Relaxed structures from a DFT study of these cases:
- an O vacancy with added F near the interface of amorphous Al2O3 on amorphous InGaZnO4
- an O vacancy near the interface of amorphous Al2O3 on amorphous InGaZnO4

They can include metastable forms and reference structures, such as a clean host or a free molecule. Learned potentials proposed many of the starting structures, and made any amorphous part.

A periodic cell (Al52FGa20In20O157Zn20, charge +1), relaxed in r2SCAN:
270
Lattice="11 0 0 0 11 0 0 0 25.6374" pbc="T T T"
O 7.591 9.468 0.225
Ga 8.309 3.741 0.3
O 0.295 9.905 0.253
In 2.594 3.932 0.483
Zn 6.957 0.241 0.634
Zn 3.559 0.507 0.655
O 5.723 7.185 0.668
Ga 5.715 5.299 1.064
O 8.99 5.306 1.101
In 3.593 7.493 1.074
O 1.404 7.7 1.138
In 9.427 9.072 1.051
O 5.873 3.215 1.155
In 10.961 6.13 1.162
O 3.86 5.363 1.327
O 3.124 2.181 1.629
O 9.082 2.638 1.599
Zn 10.984 2.88 1.616
O 3.365 9.785 1.584
O 0.432 0.965 1.747
Zn 1.486 9.619 1.845
O 0.932 4.444 2.189
O 5.863 0.246 2.341
Ga 5.791 2.075 2.516
O 9.648 7.528 2.544
O 8.829 10.578 2.479
O 6.41 5.541 2.864
Zn 8.457 5.8 2.949
Ga 10.401 0.29 3.094
O 4.31 7.672 3.097
Ga 2.866 1.993 3.418
Zn 8.875 2.865 3.49
O 0.42 9.71 3.505
In 4.296 9.849 3.474
O 1.053 6.704 3.72
O 7.169 2.066 3.795
O 4.628 2.667 3.863
Zn 4.98 4.682 3.929
Ga 1.331 4.862 3.961
Ga 10.734 7.971 3.983
O 2.919 0.325 4.119
In 7.408 10.856 4.109
O 9.351 4.531 4.265
Zn 2.872 7.112 4.268
In 6.035 7.289 4.317
O 1.699 2.989 4.398
O 10.119 1.458 4.495
O 3.209 5.174 4.55
O 6.033 9.36 4.481
O 7.937 6.891 5.024
Zn 1.629 10.171 5.03
O 2.98 8.814 5.142
Ga 5.922 2.411 5.337
O 6.184 4.215 5.514
O 8.787 10.039 5.49
Zn 0.113 2.924 5.642
O 10.667 8.104 5.788
O 6.626 0.867 5.938
O 0.832 4.869 5.887
In 8.297 4.998 5.975
O 5.056 6.774 6.15
In 2.768 3.978 6.295
F 4.167 2.133 6.36
In 9.77 0.522 6.509
In 8.679 8.225 6.621
Zn 0.297 6.504 6.736
O 0.837 10.71 6.732
In 3.893 8.27 6.943
O 9.761 2.599 7.056
Zn 2.621 0.814 7.207
O 1.548 2.475 7.165
O 4.117 10.389 7.331
Zn 5.649 5.331 7.389
O 9.421 6.28 7.404
O 1.752 7.642 7.617
In 6.34 10.802 7.666
O 7.443 4.415 7.799
O 7.018 8.784 7.791
O 4.049 4.259 7.867
Ga 0.804 9.244 7.891
O 8.418 0.4 8.159
In 8.08 2.539 8.526
O 10.103 9.022 8.606
O 6.044 1.864 8.653
Ga 4.393 2.678 8.75
In 0.266 3.018 8.802
Zn 8.576 5.482 9.044
O 3.314 1.158 9.121
O 4.196 8.29 9.052
Ga 3.877 10.169 9.247
O 5.87 6.058 9.27
O 1.953 9.747 9.337
O 10.982 1.066 9.49
Zn 2.253 7.559 9.58
O 9.455 3.782 9.652
In 6.308 8.101 9.656
O 5.7 10.363 9.788
O 1.692 3.908 10.009
In 9.37 10.931 10.011
Ga 9.97 7.893 10.133
Zn 1.645 0.464 10.174
O 8.302 7.047 10.219
O 0.473 6.911 10.36
O 4.496 3.455 10.467
Ga 4.723 5.301 10.464
Zn 6.159 1.169 10.578
O 8.073 1.511 10.577
O 3.209 6.414 10.795
Ga 2.817 3.038 11.263
O 9.756 9.359 11.296
In 1.163 5.344 11.618
O 2.173 1.399 11.715
In 9.191 2.843 11.751
O 3.38 9.386 11.813
Zn 7.569 6.298 12.013
Ga 4.228 7.541 11.987
O 5.899 8.501 11.952
O 5.457 5.956 12.083
O 5.216 1.216 12.223
O 10.976 3.654 12.267
O 8.127 4.539 12.39
Zn 4.982 10.331 12.444
O 2.804 4.28 12.581
O 10.108 1.036 12.73
Ga 0.919 1.253 13.05
Ga 9.806 8.966 13.114
O 8.312 7.773 13.213
Ga 2.287 9.124 13.324
O 0.548 8.286 13.407
Zn 4.339 4.905 13.478
O 3.258 7.375 13.507
O 0.515 5.636 13.632
Ga 5.93 2.036 13.674
O 7.787 2.179 13.724
Ga 6.698 8.446 13.774
O 1.537 10.752 13.91
O 5.874 3.839 14.002
Al 0.067 3.997 14.073
Al 7.749 4.064 14.051
O 6.249 10.201 14.065
O 0.986 2.503 14.339
O 9.5 9.951 14.611
Al 0.637 6.997 14.65
In 9.308 1.082 14.784
O 9.431 3.776 14.835
O 7.478 5.596 15.021
O 3.141 9.255 15.096
O 5.745 7.622 15.219
O 4.139 5.717 15.35
Al 3.654 7.528 15.328
O 5.32 1.461 15.363
O 10.212 7.258 15.63
O 1.981 6.787 15.724
Al 1.971 10.453 15.653
Al 6.184 10.943 15.672
O 3.083 3.421 15.82
Al 5.843 5.712 15.826
Al 1.42 2.531 16.081
O 0.672 4.278 16.052
Al 2.456 5.065 16.082
Al 8.645 6.509 16.054
Al 9.842 8.996 16.093
O 7.827 0.325 16.215
O 2.272 1.015 16.307
Al 4.606 2.776 16.405
O 8.188 8.268 16.352
O 0.493 9.678 16.366
O 10.544 1.877 16.476
Al 9.821 3.576 16.664
O 5.76 4.115 16.762
O 5.536 9.763 16.796
Al 6.523 8.237 16.935
O 8.081 2.81 17.238
O 8.933 5.149 17.183
O 3.964 7.675 17.291
O 6.666 6.407 17.359
Al 7.29 4.324 17.621
O 2.744 10.178 17.696
Al 7.904 1.155 17.775
O 4.311 1.954 17.925
O 2.523 5.224 17.852
Al 4.2 9.32 17.854
Al 2.65 1.071 18.143
O 1.55 2.596 18.055
Al 1.002 9.596 18.078
Al 2.741 6.886 18.339
O 10.327 3.523 18.492
O 10.187 9.104 18.529
O 6.49 0.539 18.645
Al 10.891 1.797 18.632
Al 1.163 4.315 18.646
O 1.384 7.962 18.565
O 6.751 8.511 18.715
O 0.879 0.216 18.827
O 9.328 0.818 18.753
O 0.127 5.758 18.887
Al 7.213 6.797 19.146
Al 9.467 5.057 19.209
O 7.477 4.751 19.328
O 8.952 6.845 19.324
Al 10.704 7.449 19.269
Al 5.13 1.527 19.468
O 4.56 9.354 19.637
Al 9.485 10.304 19.647
Al 6.39 9.979 19.793
O 3.35 0.905 19.885
O 3.469 6.747 19.948
O 1.887 4.251 20.346
O 0.452 1.926 20.442
O 5.961 6.398 20.35
O 6.005 2.811 20.451
O 8.002 10.179 20.511
Al 0.978 0.209 20.713
Al 4.854 7.772 20.744
Al 6.169 4.632 20.783
O 5.579 0.363 20.881
O 9.783 4.717 20.938
O 2.079 9.77 20.852
Al 3.766 10.488 20.942
O 0.117 7.487 21
Al 2.961 5.482 21.061
O 10.454 10.366 21.076
Al 1.307 3.003 21.474
O 6.207 8.785 21.468
O 4.392 4.581 21.635
Al 6.614 1.664 21.811
Al 0.067 5.79 21.807
Al 1.676 8.179 21.77
O 3.622 8.239 22.013
Al 7.605 9.615 22.136
O 8.283 2.341 22.245
O 1.833 6.284 22.159
O 7.205 4.856 22.298
Al 8.89 4.193 22.385
O 1.002 0.479 22.531
O 2.702 2.459 22.498
O 0.443 3.974 22.637
O 3.876 10.934 22.757
Al 4.155 3.371 22.907
Al 10.62 10.239 22.866
O 7.004 0.103 23.011
O 9.074 9.076 22.992
O 5.624 2.399 23.12
O 9.802 5.937 23.094
Al 2.476 0.855 23.3
O 0.781 8.861 23.279
O 5.042 6.437 23.626
Al 4.156 7.904 23.637
Al 6.598 5.758 23.704
Al 5.361 10.823 23.73
Al 9.294 7.461 23.762
Al 8.719 1.713 23.862
O 10.011 0.522 24.195
O 9.328 3.535 24.209
O 7.597 7.162 24.197
Al 0.113 3.932 24.33
O 5.37 9.122 24.256
O 4.076 3.475 24.678
O 2.841 8.037 24.772
O 2.156 0.523 24.961
Al 5.727 2.64 25.003
Al 1.06 8.389 25.012
O 6.715 4.609 25.095
O 5.21 0.804 25.224
O 7.515 1.945 25.169
O 1.014 5.138 25.224
O 10.283 7.656 25.232
Al 6.569 8.215 25.2
O 0.602 2.57 25.344
Al 0.454 0.734 25.501

A periodic cell (Al52FGa20In20O157Zn20, net moment 1 μB), relaxed in r2SCAN:
270
Lattice="11 0 0 0 11 0 0 0 25.6374" pbc="T T T"
O 7.589 9.48 0.206
O 0.294 9.915 0.236
Ga 8.297 3.759 0.3
In 2.579 3.939 0.485
O 5.71 7.188 0.647
Zn 6.972 0.256 0.652
Zn 3.559 0.517 0.664
In 9.423 9.084 1.046
O 5.862 3.224 1.144
Ga 5.702 5.303 1.063
O 8.978 5.325 1.09
In 3.582 7.504 1.073
O 1.395 7.712 1.127
In 10.954 6.141 1.173
O 3.847 5.376 1.305
O 3.114 2.192 1.626
O 9.069 2.653 1.589
Zn 10.972 2.887 1.619
O 3.355 9.79 1.574
O 0.416 0.972 1.735
Zn 1.476 9.628 1.845
O 0.932 4.447 2.176
O 5.848 0.261 2.328
O 8.809 10.605 2.445
Ga 5.776 2.09 2.514
O 9.638 7.543 2.533
O 6.397 5.541 2.851
Zn 8.443 5.817 2.95
Ga 10.383 0.298 3.087
O 4.293 7.676 3.089
Ga 2.853 2.007 3.419
Zn 8.867 2.877 3.489
O 0.402 9.72 3.495
In 4.275 9.854 3.476
O 1.035 6.711 3.692
O 7.157 2.082 3.786
O 4.614 2.679 3.859
Zn 4.972 4.696 3.94
Ga 1.312 4.869 3.959
Ga 10.718 7.979 3.982
O 2.896 0.332 4.105
In 7.391 10.867 4.098
O 9.358 4.546 4.247
Zn 2.854 7.119 4.266
In 6.022 7.295 4.318
O 1.679 3 4.391
O 10.105 1.475 4.477
O 3.192 5.185 4.541
O 6.02 9.365 4.464
O 7.935 6.891 5.001
Zn 1.609 10.181 5.034
O 2.963 8.823 5.135
Ga 5.912 2.423 5.335
O 6.178 4.226 5.51
O 8.785 10.043 5.456
Zn 0.105 2.936 5.644
O 10.663 8.114 5.786
O 6.598 0.865 5.919
O 0.82 4.888 5.881
In 8.303 5 5.971
O 5.043 6.781 6.149
In 2.757 4.009 6.305
F 4.157 2.157 6.361
In 9.755 0.533 6.488
In 8.662 8.233 6.602
Zn 0.286 6.516 6.75
O 0.826 10.725 6.737
In 3.875 8.275 6.944
O 9.746 2.618 7.047
Zn 2.606 0.829 7.205
O 1.54 2.496 7.164
O 4.099 10.4 7.333
Zn 5.648 5.343 7.386
O 9.409 6.296 7.404
O 1.741 7.652 7.627
In 6.319 10.814 7.661
O 7.433 4.428 7.796
O 7.004 8.798 7.78
O 4.041 4.282 7.88
Ga 0.794 9.258 7.898
O 8.399 0.413 8.136
In 8.069 2.55 8.519
O 6.029 1.871 8.648
O 10.094 9.037 8.625
Ga 4.381 2.69 8.748
In 0.254 3.036 8.799
Zn 8.563 5.496 9.038
O 3.295 1.176 9.123
O 4.183 8.3 9.059
Ga 3.859 10.182 9.248
O 5.871 6.07 9.274
O 1.939 9.761 9.35
O 10.951 1.102 9.536
Zn 2.249 7.57 9.588
In 6.304 8.117 9.648
O 9.441 3.796 9.656
O 5.676 10.375 9.806
O 1.69 3.909 10.019
In 9.347 10.912 9.976
Ga 9.969 7.897 10.145
Zn 1.622 0.484 10.173
O 8.3 7.052 10.233
O 0.476 6.92 10.38
O 4.498 3.459 10.473
Ga 4.722 5.307 10.46
Zn 6.151 1.184 10.576
O 8.066 1.507 10.576
O 3.205 6.415 10.804
Ga 2.82 3.035 11.264
O 9.762 9.365 11.31
In 1.17 5.345 11.619
O 2.172 1.399 11.728
In 9.194 2.845 11.727
O 3.372 9.383 11.828
Zn 7.567 6.29 12.004
Ga 4.221 7.544 11.992
O 5.889 8.505 11.974
O 5.454 5.956 12.088
O 5.211 1.223 12.232
O 10.97 3.662 12.269
O 8.124 4.53 12.4
Zn 4.99 10.334 12.42
O 2.801 4.271 12.591
O 10.103 1.06 12.766
Ga 0.918 1.261 13.059
Ga 9.799 8.96 13.115
O 8.308 7.763 13.23
Ga 2.281 9.126 13.331
O 0.546 8.287 13.427
Zn 4.338 4.909 13.471
O 3.256 7.372 13.519
O 0.53 5.63 13.648
Ga 5.919 2.039 13.683
O 7.772 2.18 13.757
Ga 6.69 8.446 13.773
O 1.529 10.756 13.922
O 5.865 3.842 14.021
Al 0.059 3.995 14.064
Al 7.747 4.056 14.058
O 6.251 10.202 14.073
O 0.989 2.514 14.35
O 9.493 9.947 14.615
Al 0.64 6.996 14.66
In 9.302 1.08 14.79
O 9.434 3.784 14.845
O 7.475 5.586 15.035
O 3.131 9.253 15.111
O 5.742 7.618 15.228
Al 3.651 7.526 15.333
O 5.314 1.458 15.377
O 4.132 5.714 15.359
O 10.213 7.253 15.639
O 1.978 6.788 15.743
Al 1.96 10.453 15.658
Al 6.184 10.942 15.675
O 3.079 3.418 15.835
Al 5.838 5.704 15.828
Al 1.416 2.533 16.091
O 0.67 4.278 16.088
Al 2.455 5.064 16.091
Al 8.645 6.505 16.055
Al 9.837 8.992 16.088
O 7.826 0.321 16.226
O 2.262 1.013 16.317
Al 4.602 2.773 16.414
O 8.187 8.26 16.363
O 0.483 9.678 16.378
O 10.542 1.878 16.49
Al 9.825 3.581 16.669
O 5.753 4.112 16.776
O 5.534 9.763 16.8
Al 6.516 8.232 16.935
O 8.078 2.813 17.242
O 8.931 5.151 17.193
O 3.964 7.676 17.298
O 6.658 6.402 17.367
Al 7.287 4.327 17.623
O 2.738 10.177 17.709
Al 7.899 1.159 17.78
O 4.303 1.951 17.934
O 2.527 5.224 17.862
Al 4.196 9.322 17.854
O 1.547 2.595 18.067
Al 0.996 9.597 18.087
Al 2.642 1.069 18.152
Al 2.738 6.889 18.34
O 10.321 3.525 18.501
O 10.185 9.105 18.547
O 6.486 0.54 18.648
Al 10.885 1.799 18.633
Al 1.155 4.319 18.639
O 1.379 7.961 18.569
O 6.747 8.511 18.716
O 0.871 0.219 18.832
O 9.322 0.822 18.761
O 0.12 5.762 18.883
Al 7.208 6.798 19.147
Al 9.461 5.058 19.211
O 7.474 4.749 19.332
O 8.945 6.846 19.332
Al 10.697 7.45 19.273
Al 5.123 1.523 19.474
O 4.556 9.354 19.638
Al 9.48 10.309 19.655
Al 6.385 9.978 19.794
O 3.341 0.902 19.893
O 3.464 6.752 19.951
O 1.875 4.259 20.345
O 5.954 6.397 20.347
O 0.444 1.929 20.447
O 6 2.809 20.45
O 7.995 10.182 20.513
Al 0.973 0.214 20.717
Al 4.85 7.772 20.745
Al 6.162 4.631 20.78
O 2.067 9.77 20.847
O 5.572 0.36 20.881
O 9.781 4.717 20.94
Al 3.758 10.48 20.948
O 0.112 7.486 21.002
Al 2.955 5.484 21.059
O 10.448 10.376 21.083
Al 1.3 3.01 21.473
O 6.207 8.783 21.463
O 4.384 4.578 21.624
Al 6.608 1.662 21.813
Al 0.065 5.791 21.812
Al 1.669 8.184 21.771
O 3.618 8.259 22.007
Al 7.598 9.618 22.139
O 8.275 2.344 22.242
O 1.834 6.292 22.159
O 7.197 4.861 22.293
Al 8.88 4.2 22.385
O 1.002 0.481 22.533
O 2.697 2.464 22.49
O 0.447 3.988 22.639
O 3.871 10.94 22.758
Al 4.149 3.376 22.904
Al 10.614 10.247 22.871
O 6.993 0.105 23.006
O 9.069 9.082 22.99
O 5.617 2.405 23.115
O 9.792 5.944 23.089
Al 2.474 0.865 23.303
O 0.775 8.867 23.274
O 5.031 6.441 23.589
Al 4.15 7.91 23.632
Al 6.587 5.766 23.698
Al 5.354 10.829 23.736
Al 9.286 7.467 23.762
Al 8.718 1.728 23.863
O 10.006 0.533 24.187
O 9.32 3.546 24.198
O 7.585 7.171 24.185
O 5.364 9.125 24.248
Al 0.105 3.946 24.331
O 4.065 3.48 24.671
O 2.833 8.041 24.761
O 2.156 0.542 24.962
Al 5.718 2.645 25.001
Al 1.053 8.394 25.009
O 6.704 4.615 25.083
O 5.204 0.813 25.22
O 7.508 1.953 25.161
O 1.001 5.154 25.219
O 10.276 7.665 25.225
Al 6.565 8.226 25.197
O 0.592 2.58 25.337
Al 0.452 0.744 25.502

A periodic cell (Al52FGa20In20O157Zn20, charge +1), relaxed in r2SCAN:
270
Lattice="11 0 0 0 11 0 0 0 25.6374" pbc="T T T"
O 7.572 9.482 0.226
Ga 8.289 3.774 0.291
O 0.284 9.922 0.265
In 2.58 3.941 0.473
Zn 6.932 0.254 0.64
Zn 3.541 0.512 0.668
O 5.705 7.192 0.674
In 9.41 9.097 1.05
O 5.845 3.226 1.147
Ga 5.696 5.306 1.069
In 3.573 7.503 1.085
O 1.386 7.716 1.143
O 8.969 5.316 1.157
In 10.938 6.155 1.167
O 3.839 5.371 1.327
O 3.078 2.194 1.63
O 9.071 2.644 1.554
Zn 10.971 2.897 1.617
O 3.345 9.785 1.581
O 0.413 0.986 1.754
Zn 1.469 9.628 1.869
O 0.902 4.465 2.199
O 5.812 0.258 2.318
Ga 5.711 2.082 2.509
O 8.809 10.596 2.477
O 9.644 7.56 2.551
O 6.391 5.543 2.872
Zn 8.428 5.882 2.982
Ga 10.38 0.309 3.098
O 4.269 7.683 3.111
Ga 2.801 2.01 3.424
Zn 8.738 2.884 3.398
O 0.413 9.745 3.534
In 4.298 9.868 3.465
O 1.041 6.752 3.725
O 7.086 2.079 3.788
O 4.559 2.697 3.838
Zn 4.949 4.684 3.916
Ga 1.349 4.914 3.937
Ga 10.713 8.011 4.002
O 2.893 0.327 4.085
In 7.402 10.871 4.123
O 9.318 4.442 4.346
Zn 2.844 7.17 4.318
In 5.992 7.293 4.335
O 1.627 2.996 4.437
O 6.049 9.348 4.419
O 10.03 1.48 4.472
O 3.181 5.214 4.527
O 7.945 6.912 4.951
Zn 1.649 10.191 5.067
O 3.019 8.85 5.212
Ga 5.832 2.389 5.366
Zn 10.731 3.216 5.376
O 6.101 4.203 5.523
O 8.795 10.057 5.507
O 10.662 8.123 5.805
O 6.513 0.799 5.871
O 0.776 4.893 5.864
In 8.163 5.067 5.968
F 4.079 2.145 6.248
In 2.698 3.947 6.21
O 5.101 6.788 6.209
In 9.831 0.534 6.505
In 8.686 8.282 6.684
Zn 0.267 6.521 6.757
O 0.877 10.74 6.776
O 9.838 2.608 7.035
In 3.902 8.245 7.028
Zn 2.776 0.793 7.283
Zn 5.544 5.216 7.44
O 9.359 6.301 7.387
O 1.824 2.515 7.509
O 4.132 10.351 7.475
O 1.76 7.638 7.636
In 6.303 10.884 7.716
O 7.399 4.429 7.775
O 3.819 4.422 7.863
O 6.997 8.868 7.881
Ga 0.817 9.25 7.922
O 8.47 0.405 8.145
O 6.034 1.844 8.467
In 7.988 2.526 8.491
O 10.099 8.954 8.564
In 0.124 3.018 8.76
Ga 3.176 3.065 8.982
Zn 8.503 5.485 9.033
O 4.196 8.267 9.16
O 3.247 1.134 9.279
O 5.867 5.998 9.308
O 1.895 9.715 9.414
Ga 3.81 10.143 9.409
O 10.867 1.121 9.615
O 9.342 3.767 9.636
Zn 2.207 7.481 9.608
In 6.308 8.043 9.679
O 1.684 3.868 9.831
Ga 10.007 7.854 10.114
O 5.545 10.483 10.084
In 9.242 10.965 10.073
Zn 1.56 0.519 10.168
O 8.306 7.044 10.22
Zn 5.87 1.504 10.36
O 4.452 3.377 10.414
O 0.466 6.804 10.37
Ga 4.743 5.223 10.513
O 7.9 1.52 10.626
O 3.189 6.316 10.83
O 9.766 9.346 11.256
In 1.333 5.117 11.547
In 9.141 2.833 11.705
O 2.148 1.342 11.778
O 3.405 9.377 11.808
Ga 3.485 2.557 11.878
O 5.921 8.44 11.923
Zn 7.591 6.308 12.015
Ga 4.215 7.53 11.971
O 5.456 5.935 12.101
O 10.945 3.628 12.221
Zn 5.121 10.364 12.159
O 5.018 1.447 12.267
O 8.114 4.539 12.388
O 2.974 4.095 12.645
O 10.059 1.033 12.734
Ga 0.864 1.231 13.065
Ga 9.825 8.947 13.067
O 8.304 7.792 13.201
Ga 2.311 9.154 13.321
O 0.574 8.271 13.354
Zn 4.368 5.006 13.549
O 3.29 7.374 13.519
O 0.72 5.553 13.579
Ga 5.952 2.07 13.746
Ga 6.681 8.478 13.741
O 7.783 2.189 13.752
O 1.487 10.735 13.944
O 5.889 3.868 14.04
Al 0.065 3.986 14.014
O 6.221 10.264 13.964
Al 7.759 4.089 14.056
O 0.988 2.512 14.327
Al 0.692 6.955 14.556
O 9.505 9.934 14.565
In 9.294 1.058 14.79
O 9.447 3.832 14.813
O 7.478 5.613 15.026
O 3.136 9.265 15.099
O 5.777 7.66 15.213
Al 3.651 7.546 15.347
O 5.294 1.468 15.385
O 4.154 5.746 15.396
O 10.23 7.215 15.503
Al 6.153 10.934 15.624
O 1.976 6.794 15.715
Al 1.956 10.443 15.68
O 3.076 3.435 15.825
Al 5.86 5.734 15.861
Al 8.683 6.49 16.023
Al 9.877 8.95 15.998
Al 1.409 2.536 16.077
O 0.662 4.277 16.086
Al 2.435 5.076 16.093
O 7.795 0.307 16.187
O 2.256 1.019 16.309
O 10.529 1.88 16.444
Al 4.593 2.798 16.432
O 8.253 8.243 16.373
O 0.473 9.658 16.39
Al 9.837 3.589 16.648
O 5.762 4.126 16.787
O 5.54 9.763 16.774
Al 6.57 8.261 16.931
O 8.081 2.797 17.206
O 8.929 5.15 17.179
O 3.951 7.687 17.291
O 6.654 6.438 17.373
Al 7.303 4.303 17.628
O 2.731 10.175 17.691
Al 7.891 1.142 17.752
Al 4.201 9.329 17.845
O 4.29 1.965 17.939
O 2.518 5.233 17.86
O 1.532 2.598 18.058
Al 0.981 9.588 18.109
Al 2.63 1.071 18.15
Al 2.744 6.892 18.348
O 10.308 3.521 18.492
O 6.479 0.546 18.641
Al 10.879 1.802 18.648
Al 1.152 4.321 18.643
O 1.383 7.954 18.582
O 10.209 9.103 18.614
O 9.319 0.812 18.737
O 6.774 8.542 18.712
O 0.877 0.226 18.833
O 0.114 5.758 18.896
Al 7.213 6.817 19.141
Al 9.459 5.056 19.224
O 7.48 4.74 19.329
O 8.945 6.841 19.344
Al 10.698 7.449 19.298
Al 5.117 1.53 19.474
O 4.558 9.356 19.631
Al 9.473 10.316 19.669
Al 6.385 9.993 19.796
O 3.337 0.9 19.89
O 3.473 6.751 19.955
O 1.878 4.258 20.348
O 5.964 6.406 20.343
O 0.439 1.935 20.45
O 5.995 2.814 20.453
O 7.988 10.211 20.529
Al 0.97 0.218 20.724
Al 4.851 7.775 20.748
Al 6.164 4.638 20.777
O 5.567 0.367 20.882
O 2.06 9.771 20.854
Al 3.753 10.481 20.945
O 9.78 4.714 20.953
O 0.108 7.483 21.027
Al 2.955 5.486 21.062
O 10.438 10.397 21.099
Al 1.3 3.012 21.478
O 6.205 8.789 21.467
O 4.389 4.589 21.629
Al 6.603 1.667 21.814
Al 0.066 5.789 21.827
Al 1.666 8.185 21.783
O 3.617 8.258 22.013
Al 7.594 9.626 22.146
O 1.837 6.29 22.169
O 8.271 2.348 22.253
O 7.193 4.865 22.299
Al 8.873 4.197 22.39
O 0.998 0.492 22.54
O 2.698 2.467 22.495
O 0.449 3.988 22.648
O 3.864 10.939 22.758
Al 4.149 3.382 22.901
Al 10.611 10.256 22.879
O 6.988 0.11 23.018
O 9.064 9.088 23
O 5.614 2.409 23.119
O 9.794 5.943 23.109
Al 2.472 0.868 23.306
O 0.771 8.875 23.29
O 5.029 6.445 23.62
Al 4.142 7.911 23.64
Al 6.587 5.773 23.702
Al 5.345 10.827 23.734
Al 9.283 7.473 23.765
Al 8.702 1.72 23.871
O 10.001 0.537 24.205
O 9.314 3.549 24.214
O 7.584 7.175 24.2
Al 0.099 3.947 24.335
O 5.355 9.127 24.26
O 4.065 3.491 24.671
O 2.827 8.04 24.776
O 2.144 0.537 24.966
Al 5.707 2.64 25.001
Al 1.049 8.405 25.023
O 6.71 4.633 25.1
O 5.182 0.815 25.22
O 7.489 1.954 25.166
O 0.991 5.154 25.236
O 10.265 7.672 25.24
Al 6.553 8.223 25.207
O 0.594 2.586 25.347
Al 0.445 0.749 25.509
